Relaxed structures: P4mm PbTiO3(210) on P4/nmm CaHBr(001)

2 cells of PbTiO3(210) on 5 of CaHBr(001), with [1-20] along [120]; the film is strained by +3.9% and −1.4% in the plane and −0.5% along its normal. The learned potential PET-MAD placed the film on the substrate, for up to three pairs of terminations. DFT then relaxed up to 6 Å on each side of the interface, with the rest of the substrate held and the rest of the film rigid, and the same atoms of each slab alone.

The interface (30 Br, 30 Ca, 30 H, 66 O, 22 Pb and 22 Ti atoms), relaxed in r2SCAN+rVV10:
200
Lattice="3.8405 7.681 0 -7.681 3.8405 0 0 0 56" pbc="T T F"
Br -5.762 3.845 7.215
Br -1.922 3.845 7.215
Br 1.919 3.845 7.215
Br -1.922 7.685 7.215
Br 1.919 7.685 7.215
Ca -3.842 1.923 8.572
Ca -0.001 1.923 8.572
Ca -3.842 5.763 8.572
Ca -0.001 5.763 8.572
Ca -3.842 9.604 8.572
H -0.001 0.002 9.859
H -1.927 1.922 9.858
H -3.841 3.843 9.859
H -0.001 3.843 9.859
H -5.767 5.762 9.858
H -1.927 5.762 9.858
H 1.914 5.762 9.858
H -3.841 7.683 9.859
H -0.001 7.683 9.859
H -1.927 9.603 9.858
Ca -5.767 3.843 11.153
Ca -1.926 3.843 11.153
Ca 1.914 3.843 11.153
Ca -1.926 7.683 11.153
Ca 1.914 7.683 11.153
Br -3.841 1.92 12.453
Br 0 1.92 12.453
Br -3.84 5.761 12.453
Br 0 5.761 12.453
Br -3.841 9.601 12.453
Br -5.761 3.84 15.124
Br -1.92 3.841 15.124
Br 1.92 3.841 15.124
Br -1.92 7.681 15.124
Br 1.92 7.681 15.124
Ca -3.841 1.92 16.436
Ca 0 1.92 16.436
Ca -3.84 5.761 16.436
Ca 0 5.761 16.436
Ca -3.841 9.601 16.436
H 0 0 17.728
H -1.92 1.92 17.728
H -3.841 3.84 17.728
H 0 3.84 17.728
H -5.761 5.761 17.728
H -1.92 5.761 17.728
H 1.92 5.761 17.728
H -3.841 7.681 17.728
H 0 7.681 17.728
H -1.92 9.601 17.728
Ca -5.761 3.84 19.021
Ca -1.92 3.841 19.021
Ca 1.92 3.841 19.021
Ca -1.92 7.681 19.021
Ca 1.92 7.681 19.021
Br -3.841 1.92 20.333
Br 0 1.92 20.333
Br -3.84 5.761 20.333
Br 0 5.761 20.333
Br -3.841 9.601 20.333
Br -5.761 3.84 23.004
Br -1.92 3.841 23.004
Br 1.92 3.841 23.004
Br -1.92 7.681 23.004
Br 1.92 7.681 23.004
Ca -3.813 1.93 24.34
Ca -0.016 1.941 24.305
Ca -3.83 5.739 24.337
Ca -0.035 5.731 24.326
Ca -3.83 9.614 24.25
H 1.93 5.778 25.527
H -3.847 7.711 25.517
H -1.922 9.605 25.531
H 0.008 0.036 25.593
H -1.931 5.728 25.621
H -5.795 5.759 25.603
H 0.005 7.657 25.554
H -1.883 1.932 25.698
H -3.822 3.831 25.652
H -0.023 3.796 25.668
Ca -5.745 3.801 26.838
Ca 1.945 3.91 26.783
Ca 1.92 7.643 26.816
Ca -1.949 7.671 26.792
Ca -1.987 3.833 27.252
Br 0.083 5.766 28.116
Br -3.913 5.928 28.063
Br -0.128 9.42 28.103
Br -3.804 9.65 28.12
Br 0.103 1.869 28.368
O -2.212 3.664 29.563
O -5.297 4.126 30.277
Ti -3.562 3.37 30.643
O 2.204 4.983 30.644
O -1.47 7.039 30.631
Ti -6.886 4.845 30.709
Pb -0.055 4.809 31.186
Pb -3.632 6.776 31.297
O 3.419 7.558 31.256
O -0.073 9.422 31.393
O 0.835 2.202 32.017
Ti 2.853 5.805 32.065
Ti -0.76 7.796 32.087
O -3.137 4.249 32.177
O -3.173 8.894 32.244
O 0.775 6.86 32.27
O -1.976 6.488 33.144
Pb -1.545 1.314 33.177
O 1.847 4.525 33.181
Pb -5.405 3.207 33.279
O -0.845 3.948 33.884
Ti -2.389 4.796 33.925
O -4.676 5.888 33.944
Ti -6.226 6.706 33.946
O 3.007 6.893 33.96
O -0.824 8.787 33.95
O 0.305 1.47 34.759
O -3.551 3.388 34.782
Pb 0.824 6.014 34.792
Pb -3.023 7.927 34.771
O 1.471 3.753 35.673
O -2.369 5.673 35.673
O 1.469 8.537 35.672
Ti -0.098 9.362 35.67
O -2.372 10.457 35.672
Ti -3.939 11.282 35.67
Pb -0.717 2.962 36.535
Pb -4.558 4.883 36.535
O 2.62 6.065 36.536
O -1.22 7.985 36.536
O -0.065 0.681 37.407
O -3.905 2.601 37.407
O -0.067 5.464 37.406
Ti -1.634 6.289 37.404
O -3.908 7.385 37.406
Ti -5.475 8.209 37.404
O 1.084 2.992 38.27
O -2.756 4.912 38.27
Pb 1.587 7.571 38.269
Pb -2.254 9.491 38.269
O -1.603 2.392 39.14
Ti -3.17 3.217 39.138
O -5.444 4.312 39.14
Ti -7.011 5.137 39.138
O 2.239 5.289 39.141
O -1.601 7.209 39.141
Pb 0.051 4.499 40.003
Pb -3.79 6.419 40.003
O 3.388 7.601 40.004
O -0.452 9.521 40.004
O 0.703 2.217 40.874
O -3.137 4.137 40.874
O 0.701 7.001 40.874
Ti -0.866 7.825 40.871
O -3.14 8.921 40.874
Ti -4.707 9.746 40.871
Pb -1.486 1.426 41.737
Pb -5.326 3.346 41.737
O 1.852 4.528 41.738
O -1.988 6.449 41.738
O -0.835 3.928 42.607
Ti -2.402 4.753 42.605
O -4.676 5.848 42.607
Ti -6.243 6.673 42.605
O 3.007 6.825 42.608
O -0.833 8.746 42.608
O 0.316 1.456 43.471
O -3.525 3.376 43.471
Pb 0.819 6.035 43.47
Pb -3.022 7.955 43.47
O 1.483 8.56 44.282
Ti -0.093 9.312 44.325
O -2.357 10.48 44.282
Ti -3.933 11.232 44.325
O 1.444 3.725 44.367
O -2.397 5.646 44.367
Pb -0.739 2.978 45.066
Pb -4.579 4.898 45.066
O 2.636 6.048 45.133
O -1.205 7.968 45.133
O -0.036 0.677 46.027
O -3.877 2.597 46.027
Ti 2.238 4.51 46.144
Ti -1.603 6.431 46.144
O -0.074 5.443 46.197
O -3.915 7.363 46.197
O 1.169 3.108 47.196
O -2.671 5.028 47.196
Pb 1.83 7.609 47.549
Pb -2.011 9.529 47.549
Ti -3.108 3.194 47.593
Ti -6.948 5.114 47.593
O -1.382 2.648 47.697
O -5.222 4.568 47.697
O 2.258 5.369 47.762
O -1.583 7.289 47.762
Pb -0.106 4.584 48.348
Pb -3.946 6.504 48.348
O -0.175 0.347 48.779
O -4.016 2.267 48.779

The strained slab of P4mm PbTiO3(210) alone (66 O, 22 Pb and 22 Ti atoms), relaxed in r2SCAN+rVV10:
110
Lattice="3.8405 7.681 0 -7.681 3.8405 0 0 0 32" pbc="T T F"
O -5.847 5.077 6.573
O -1.394 2.368 6.835
O -1.661 6.958 7.237
Ti 0.306 1.388 7.33
Ti -3.003 2.962 7.33
O 2.447 4.947 7.301
Pb -3.94 6.693 7.8
Pb 0.238 4.819 7.914
O -0.296 9.442 7.879
O 3.527 7.518 8.043
O -2.956 4.108 8.667
Ti -1.003 7.709 8.674
O 0.664 2.337 8.85
Ti -4.604 9.663 8.752
O 0.631 6.902 8.876
O -3.022 8.835 8.935
Pb -5.365 3.222 9.813
O 1.858 4.561 9.795
O -2.022 6.451 9.799
Pb -1.58 1.25 9.895
O -4.693 5.857 10.512
O -0.823 3.995 10.593
Ti -2.379 4.793 10.594
Ti -6.239 6.702 10.58
O 3.014 6.853 10.604
O -0.816 8.814 10.601
O 0.285 1.468 11.429
O -3.536 3.397 11.399
Pb 0.812 6.007 11.417
Pb -3.004 7.939 11.435
O 1.476 3.756 12.319
O -2.365 5.676 12.319
O 1.473 8.539 12.318
Ti -0.094 9.364 12.316
O -2.367 10.46 12.318
Ti -3.934 11.284 12.316
Pb -0.713 2.965 13.181
Pb -4.554 4.885 13.181
O 2.625 6.067 13.182
O -1.216 7.987 13.182
Ti -1.63 6.292 14.049
Ti -5.47 8.212 14.049
O -0.06 0.683 14.052
O -3.901 2.603 14.052
O -0.063 5.467 14.052
O -3.903 7.387 14.052
O 1.088 2.995 14.916
O -2.752 4.915 14.916
Pb 1.591 7.574 14.915
Pb -2.249 9.494 14.915
O -1.599 2.394 15.785
Ti -3.166 3.219 15.783
O -5.44 4.315 15.785
Ti -7.007 5.139 15.783
O 2.244 5.292 15.786
O -1.597 7.212 15.786
Pb 0.055 4.501 16.648
Pb -3.785 6.421 16.648
O 3.393 7.603 16.649
O -0.448 9.524 16.649
O 0.708 2.219 17.52
O -3.133 4.139 17.52
O 0.705 7.003 17.519
Ti -0.862 7.828 17.517
O -3.135 8.923 17.519
Ti -4.702 9.748 17.517
Pb -1.481 1.429 18.382
Pb -5.322 3.349 18.382
O 1.857 4.531 18.383
O -1.984 6.451 18.383
O -0.831 3.931 19.253
Ti -2.398 4.755 19.251
O -4.671 5.851 19.253
Ti -6.238 6.676 19.251
O 3.012 6.828 19.254
O -0.829 8.748 19.254
O 0.32 1.458 20.117
O -3.52 3.379 20.117
Pb 0.823 6.037 20.116
Pb -3.017 7.957 20.116
O 1.488 8.562 20.928
O -2.353 10.482 20.928
O 1.448 3.728 21.013
O -2.392 5.648 21.013
Ti -0.088 9.314 20.971
Ti -3.929 11.235 20.971
Pb -0.734 2.98 21.712
Pb -4.575 4.9 21.712
O 2.64 6.05 21.779
O -1.2 7.97 21.779
O -0.032 0.679 22.673
O -3.872 2.599 22.673
Ti 2.242 4.513 22.79
O -0.07 5.445 22.843
Ti -1.598 6.433 22.79
O -3.911 7.366 22.843
O 1.174 3.11 23.842
O -2.667 5.031 23.842
Ti -3.103 3.197 24.239
Ti -6.944 5.117 24.239
Pb 1.834 7.612 24.195
Pb -2.006 9.532 24.195
O -1.377 2.65 24.343
O -5.218 4.57 24.343
O 2.262 5.371 24.408
O -1.578 7.291 24.408
Pb -0.102 4.586 24.994
Pb -3.942 6.506 24.994
O -0.171 0.349 25.425
O -4.011 2.269 25.425

The interface (30 Br, 30 Ca, 30 H, 66 O, 22 Pb and 22 Ti atoms), relaxed in r2SCAN+rVV10:
200
Lattice="3.8405 7.681 0 -7.681 3.8405 0 0 0 56" pbc="T T F"
Br -5.762 3.845 7.1
Br -1.922 3.845 7.1
Br 1.919 3.845 7.1
Br -1.922 7.685 7.1
Br 1.919 7.685 7.1
Ca -3.842 1.923 8.456
Ca -0.001 1.923 8.456
Ca -3.842 5.763 8.456
Ca -0.001 5.763 8.456
Ca -3.842 9.604 8.456
H -0.001 0.002 9.744
H -1.927 1.922 9.742
H -3.841 3.843 9.744
H -0.001 3.843 9.744
H -5.767 5.762 9.742
H -1.927 5.762 9.742
H 1.914 5.762 9.742
H -3.841 7.683 9.744
H -0.001 7.683 9.744
H -1.927 9.603 9.742
Ca -5.767 3.843 11.037
Ca -1.926 3.843 11.037
Ca 1.914 3.843 11.037
Ca -1.926 7.683 11.037
Ca 1.914 7.683 11.037
Br -3.841 1.92 12.337
Br 0 1.92 12.337
Br -3.84 5.761 12.337
Br 0 5.761 12.337
Br -3.841 9.601 12.337
Br -5.761 3.84 15.008
Br -1.92 3.841 15.008
Br 1.92 3.841 15.008
Br -1.92 7.681 15.008
Br 1.92 7.681 15.008
Ca -3.841 1.92 16.32
Ca 0 1.92 16.32
Ca -3.84 5.761 16.32
Ca 0 5.761 16.32
Ca -3.841 9.601 16.32
H 0 0 17.613
H -1.92 1.92 17.613
H -3.841 3.84 17.613
H 0 3.84 17.613
H -5.761 5.761 17.613
H -1.92 5.761 17.613
H 1.92 5.761 17.613
H -3.841 7.681 17.613
H 0 7.681 17.613
H -1.92 9.601 17.613
Ca -5.761 3.84 18.905
Ca -1.92 3.841 18.905
Ca 1.92 3.841 18.905
Ca -1.92 7.681 18.905
Ca 1.92 7.681 18.905
Br -3.841 1.92 20.217
Br 0 1.92 20.217
Br -3.84 5.761 20.217
Br 0 5.761 20.217
Br -3.841 9.601 20.217
Br -5.761 3.84 22.888
Br -1.92 3.841 22.888
Br 1.92 3.841 22.888
Br -1.92 7.681 22.888
Br 1.92 7.681 22.888
Ca -3.853 1.946 24.211
Ca 0.015 1.907 24.221
Ca -3.852 5.732 24.205
Ca -0.001 5.751 24.166
Ca -3.824 9.619 24.196
H 0.01 7.678 25.434
H -1.925 1.928 25.472
H -7.65 3.838 25.525
H -0.007 3.842 25.464
H -5.743 5.73 25.524
H -1.923 5.738 25.462
H 1.929 5.758 25.461
H -3.847 7.673 25.461
H -1.926 9.634 25.512
H -3.86 3.837 25.555
Ca 1.909 3.822 26.711
Ca -1.909 7.678 26.663
Ca 1.93 7.694 26.702
Ca -1.924 3.821 26.797
Ca -5.755 3.86 27.035
Br -0.009 5.779 28.003
Br -0.014 1.983 28.078
Br -3.76 5.806 28.124
Br 0.004 9.49 28.086
Br -3.869 9.554 28.074
O -5.835 4.033 30.114
O -2.037 2.905 30.578
Pb -2.129 7.93 30.739
Pb 1.726 5.843 30.884
O 2.919 8.078 31.164
Pb -3.992 4.628 31.399
O -0.619 5.311 31.427
O -4.351 7.081 31.385
Ti -2.696 1.547 31.537
Ti -6.918 3.599 31.451
O -0.613 9.634 31.536
Pb -0.153 3.145 31.889
O -3.401 9.486 31.872
O 0.656 7.378 32.213
O -6.029 4.176 32.976
O 1.777 4.967 33.034
O -2.11 7.18 32.974
Ti -4.334 7.875 33.029
Ti -0.604 6.164 33.061
O -2.071 2.11 33.177
O -0.98 4.474 33.948
O -4.771 6.384 34.029
Pb -1.405 9.523 34
Pb 2.392 7.511 34.087
Ti -2.067 3.142 34.846
O -3.66 3.861 34.844
Ti -5.905 5.046 34.803
O 0.223 6.779 34.808
O -3.593 8.739 34.785
O 0.22 1.995 34.853
Pb 0.865 4.503 35.63
O -2.46 1.381 35.696
O -6.335 3.345 35.676
Pb -2.999 6.457 35.701
O -1.328 3.694 36.543
O -5.169 5.614 36.543
O 2.5 6.562 36.542
Ti 0.26 7.723 36.54
O -1.34 8.482 36.542
Ti -3.581 9.644 36.54
Pb -0.647 1.468 37.405
Pb -4.488 3.389 37.405
O -0.168 6 37.407
O -4.009 7.92 37.407
O 0.964 3.49 38.276
Ti -1.276 4.651 38.274
O -2.876 5.41 38.276
Ti -5.117 6.571 38.274
O 0.976 8.302 38.277
O -2.864 10.222 38.277
O -1.704 2.927 39.14
O -5.545 4.847 39.14
Pb 1.657 6.077 39.139
Pb -2.184 7.997 39.139
O -0.572 0.417 40.01
Ti -2.813 1.579 40.008
O -4.413 2.337 40.01
Ti -6.653 3.499 40.008
O -0.56 5.23 40.011
O -4.401 7.15 40.011
Pb 0.121 3.004 40.873
Pb -3.72 4.925 40.873
O 0.6 7.536 40.874
O -3.241 9.456 40.874
O -2.096 2.157 41.745
O -5.937 4.078 41.745
O 1.732 5.026 41.744
Ti -0.508 6.187 41.742
O -2.108 6.946 41.744
Ti -4.349 8.107 41.742
O -0.936 4.463 42.608
O -4.777 6.384 42.608
Pb 2.425 7.613 42.607
Pb -1.415 9.533 42.607
O 0.196 1.953 43.478
Ti -2.045 3.115 43.476
O -3.644 3.874 43.478
Ti -5.885 5.035 43.476
O 0.208 6.766 43.479
O -3.632 8.686 43.479
O -2.439 1.373 44.374
O -6.28 3.293 44.374
Pb 0.872 4.527 44.368
Pb -2.968 6.447 44.368
O -1.325 3.668 45.184
O -5.165 5.589 45.184
O 2.533 6.567 45.239
Ti 0.246 7.683 45.202
O -1.307 8.487 45.239
Ti -3.594 9.603 45.202
Pb -0.58 1.579 45.974
Pb -4.421 3.499 45.974
O -0.125 5.984 45.993
O -3.965 7.904 45.993
O 0.972 3.641 46.879
O -2.868 5.561 46.879
O 0.905 8.253 47.045
O -2.935 10.174 47.045
Ti -1.272 4.737 47.069
Ti -5.112 6.657 47.069
O -1.809 2.999 47.785
O -5.65 4.92 47.785
Pb 1.564 5.769 47.877
Pb -2.276 7.689 47.877
Ti -2.746 1.66 48.461
Ti -6.586 3.581 48.461
O -0.62 5.521 48.521
O -4.461 7.441 48.521
O -0.498 0.318 48.888
O -4.339 2.238 48.888

The strained slab of P4mm PbTiO3(210) alone (66 O, 22 Pb and 22 Ti atoms), relaxed in r2SCAN+rVV10:
110
Lattice="3.8405 7.681 0 -7.681 3.8405 0 0 0 32" pbc="T T F"
O -5.896 4.274 6.705
O -1.905 2.655 6.866
Pb -1.976 7.952 7.146
Pb 1.672 5.853 7.183
O -0.576 5.17 7.798
O -4.46 7.053 7.765
O 2.912 7.951 7.796
O -0.638 9.716 7.848
Ti -2.726 1.533 7.942
Ti -6.891 3.551 7.947
Pb -4.041 4.738 7.902
Pb -0.112 3.014 8.209
O -3.333 9.387 8.265
O 0.485 7.378 8.389
O 1.797 5.076 9.339
O -2.137 7.066 9.317
Ti -0.601 6.096 9.413
Ti -4.355 7.902 9.354
O -6 4.094 9.482
O -2.112 2.116 9.571
O -0.976 4.47 10.364
O -4.817 6.415 10.408
Pb -1.403 9.512 10.432
Pb 2.407 7.499 10.496
Ti -2.071 3.139 11.239
O -3.66 3.869 11.247
Ti -5.903 5.058 11.224
O 0.216 6.801 11.15
O -3.589 8.742 11.168
O 0.2 1.971 11.264
Pb 0.843 4.504 12.027
O -2.47 1.387 12.106
O -6.316 3.33 12.094
Pb -3.01 6.472 12.054
O -1.325 3.691 12.939
O -5.166 5.611 12.939
O 2.503 6.559 12.938
Ti 0.263 7.72 12.936
O -1.337 8.479 12.938
Ti -3.578 9.641 12.936
Pb -0.644 1.465 13.801
Pb -4.485 3.385 13.801
O -0.165 5.997 13.802
O -4.006 7.917 13.802
O 0.967 3.486 14.672
Ti -1.273 4.648 14.67
O -2.874 5.407 14.672
Ti -5.114 6.568 14.67
O 0.979 8.299 14.672
O -2.861 10.219 14.672
O -1.702 2.924 15.536
O -5.542 4.844 15.536
Pb 1.66 6.074 15.535
Pb -2.181 7.994 15.535
O -0.569 0.414 16.406
Ti -2.81 1.576 16.404
O -4.41 2.334 16.406
Ti -6.65 3.496 16.404
O -0.557 5.227 16.406
O -4.398 7.147 16.406
Pb 0.124 3.002 17.269
Pb -3.717 4.922 17.269
O 0.603 7.533 17.27
O -3.238 9.453 17.27
O -2.093 2.154 18.14
O -5.934 4.075 18.14
O 1.735 5.023 18.139
Ti -0.505 6.184 18.137
O -2.105 6.943 18.139
Ti -4.346 8.104 18.137
O -0.934 4.46 19.003
O -4.774 6.381 19.003
Pb 2.428 7.61 19.003
Pb -1.413 9.53 19.003
O 0.199 1.95 19.873
Ti -2.042 3.112 19.871
O -3.642 3.871 19.873
Ti -5.882 5.032 19.871
O 0.211 6.763 19.874
O -3.629 8.683 19.874
O -2.437 1.37 20.77
O -6.277 3.29 20.77
Pb 0.875 4.524 20.764
Pb -2.965 6.444 20.764
O -1.322 3.665 21.58
O -5.162 5.586 21.58
O 2.536 6.564 21.634
Ti 0.249 7.68 21.597
O -1.304 8.484 21.634
Ti -3.591 9.6 21.597
Pb -0.578 1.576 22.369
Pb -4.418 3.496 22.369
O -0.122 5.981 22.389
O -3.962 7.901 22.389
O 0.975 3.638 23.274
O -2.866 5.559 23.274
O 0.908 8.25 23.441
O -2.933 10.171 23.441
Ti -1.269 4.734 23.464
Ti -5.109 6.654 23.464
O -1.806 2.996 24.181
O -5.647 4.917 24.181
Pb 1.567 5.766 24.273
Pb -2.273 7.686 24.273
Ti -2.743 1.657 24.857
Ti -6.584 3.578 24.857
O -0.617 5.518 24.917
O -4.458 7.438 24.917
O -0.495 0.315 25.283
O -4.336 2.235 25.283
